Relaxed structures: I41/a HfGeO4(001) on P2/c ZnWO4(010)

1 cell of HfGeO4(001) on 1 of ZnWO4(010), with [010] along [100]; the film is strained by +1.3% and −3.8% in the plane and +1.3% along its normal. The learned potential PET-MAD placed the film on the substrate, for up to three pairs of terminations. DFT then relaxed up to 6 Å on each side of the interface, with the rest of the substrate held and the rest of the film rigid, and the same atoms of each slab alone.

The interface (7 Ge, 7 Hf, 60 O, 8 W and 8 Zn atoms), relaxed in r2SCAN+rVV10:
90
Lattice="4.661 0 0 0.0412 4.9081 0 0 0 53.76" pbc="T T F"
O 3.482 2.785 6.656
O 1.23 4.588 6.657
Zn 4.665 1.235 7.192
W 2.355 3.686 7.702
O 3.361 0.275 8.229
O 1.313 2.187 8.229
O 3.366 2.75 9.408
O 1.351 4.616 9.406
W 2.34 1.228 9.878
Zn 4.691 3.682 10.622
O 3.53 0.475 10.975
O 1.146 1.979 10.974
O 3.552 2.93 12.351
O 1.171 4.432 12.351
Zn 0.01 1.227 12.671
W 2.361 3.681 13.462
O 3.347 0.316 13.902
O 1.334 2.138 13.902
O 3.368 2.77 15.101
O 1.355 4.592 15.101
W 2.341 1.227 15.542
Zn 0.031 3.681 16.333
O 3.531 0.476 16.653
O 1.151 1.978 16.653
O 3.552 2.93 18.04
O 1.171 4.432 18.04
Zn 0.01 1.227 18.359
W 2.361 3.681 19.151
O 3.347 0.316 19.591
O 1.334 2.138 19.591
O 3.368 2.77 20.79
O 1.355 4.592 20.79
W 2.341 1.227 21.23
Zn 0.031 3.681 22.022
O 3.531 0.476 22.341
O 1.151 1.978 22.341
O 3.543 2.928 23.714
O 1.184 4.436 23.722
Zn 0.016 1.23 24.055
W 2.368 3.682 24.832
O 3.368 0.3 25.292
O 1.327 2.157 25.296
O 3.428 2.732 26.429
O 1.318 4.633 26.449
W 2.352 1.23 26.919
Zn 0.032 3.676 27.659
O 3.357 0.367 28.118
O 1.385 2.125 28.123
O 3.769 2.625 29.407
O 1.03 4.81 29.424
Hf 2.378 1.256 30.214
Ge 0.071 3.712 30.391
O 1.32 2.768 31.169
O 3.484 4.655 31.172
O 3.492 2.147 32.047
O 1.276 0.373 32.053
Ge 0.051 1.26 32.949
Hf 2.403 3.713 32.925
O 0.89 2.56 33.807
O 3.916 4.868 33.807
O 3.213 2.573 34.716
O 1.593 4.853 34.718
Ge 2.383 1.26 35.553
Hf 0.074 3.713 35.602
O 3.637 0.435 36.458
O 1.125 2.08 36.458
O 3.656 2.887 37.357
O 1.148 4.535 37.359
Hf 0.053 1.259 38.217
Ge 2.404 3.713 38.266
O 3.175 0.126 39.105
O 1.592 2.393 39.106
O 0.845 0.125 40.006
O 3.921 2.395 40.004
Ge 0.073 3.714 40.845
Hf 2.384 1.259 40.894
O 1.328 2.889 41.751
O 3.476 4.534 41.751
O 1.299 0.421 42.678
O 3.466 2.09 42.679
Hf 2.402 3.71 43.506
Ge 0.053 1.256 43.602
O 0.892 2.602 44.369
O 3.912 4.822 44.368
O 1.501 0.034 45.398
O 3.262 2.481 45.398
Hf 0.071 3.711 46.114
Ge 2.381 1.257 46.359
O 3.567 0.18 47.109
O 1.198 2.337 47.109

The strained slab of I41/a HfGeO4(001) alone (7 Ge, 7 Hf and 28 O atoms), relaxed in r2SCAN+rVV10:
42
Lattice="4.661 0 0 0.0412 4.9081 0 0 0 32" pbc="T T F"
O 1.052 0.062 7.134
O 3.723 2.459 7.134
Ge 0.078 3.715 7.852
Hf 2.388 1.26 8.125
O 1.272 2.837 8.84
O 3.544 4.592 8.839
O 1.321 0.418 9.853
O 3.454 2.103 9.853
Ge 0.057 1.26 10.731
Hf 2.407 3.715 10.655
O 3.921 4.85 11.55
O 0.894 2.58 11.55
O 3.219 2.572 12.471
O 1.595 4.858 12.471
Ge 2.386 1.261 13.307
Hf 0.077 3.715 13.355
O 3.641 0.436 14.213
O 1.128 2.082 14.212
O 3.659 2.888 15.111
O 1.151 4.537 15.113
Hf 0.056 1.261 15.971
Ge 2.408 3.715 16.02
O 3.178 0.128 16.859
O 1.595 2.395 16.86
O 0.848 0.127 17.76
O 3.925 2.397 17.758
Hf 2.387 1.261 18.648
Ge 0.076 3.715 18.599
O 1.331 2.89 19.505
O 3.479 4.536 19.505
O 1.302 0.422 20.432
O 3.469 2.092 20.433
Hf 2.406 3.712 21.26
Ge 0.056 1.257 21.356
O 0.895 2.604 22.123
O 3.915 4.823 22.122
O 1.504 0.035 23.152
O 3.265 2.483 23.151
Hf 0.074 3.712 23.868
Ge 2.385 1.259 24.113
O 3.57 0.181 24.863
O 1.201 2.339 24.863
